Relaxed structures from a DFT study of a free-standing (001) film of 6 cation layers cut from monoclinic (P21/c) Hf0.5Zr0.5O2; Hf and Zr in alternate planes, with 2 HCl taken up on each face per 27 Å² cell

They can include metastable forms, forms that only their symmetry keeps from distorting, and reference structures, such as a clean host or a free molecule. Many lattices were held, and may come from another functional. Learned potentials proposed many of the starting structures, and made any amorphous part.

A film (4 Cl, 4 H, 6 Hf, 24 O and 6 Zr atoms), relaxed in r2SCAN+rVV10:
44
Lattice="5.1087 0 0 0 5.2076 0 0 0 32.1" pbc="T T F"
Cl 2.059 1.016 6.996
H 5.053 0.991 7.645
Cl 4.055 3.65 7.553
H 1.21 4.227 7.922
O 4.676 1.065 8.542
O 1.434 4.085 8.86
Hf 2.968 0.217 9.221
Zr 0.098 2.736 9.682
O 1.778 1.587 10.079
O 3.651 3.94 10.589
O 4.101 1.289 10.947
O 0.91 3.552 11.498
Hf 2.562 2.377 11.892
Zr 4.793 4.988 12.281
O 1.339 0.957 12.672
O 3.215 3.882 13.253
O 3.675 1.336 13.536
O 0.461 4.278 14.162
Hf 2.136 0.22 14.509
Zr 4.36 2.82 14.92
O 0.922 1.658 15.281
O 2.779 3.93 15.888
O 3.25 1.262 16.155
O 0.024 3.515 16.798
Hf 1.704 2.374 17.133
Zr 3.928 4.981 17.546
O 0.49 0.939 17.913
O 2.353 3.867 18.508
O 2.814 1.322 18.788
O 4.715 4.268 19.409
Hf 1.272 0.212 19.771
Zr 3.497 2.819 20.161
O 0.043 1.632 20.564
O 1.926 3.901 21.098
O 2.379 1.244 21.452
O 4.275 3.585 21.998
Hf 0.856 2.454 22.353
Zr 3.087 4.97 22.851
O 4.634 1.131 23.195
O 1.357 4.115 23.51
H 4.845 1.003 24.137
H 0.949 4.192 24.396
Cl 1.999 1.565 24.484
Cl 4 4.21 25.104
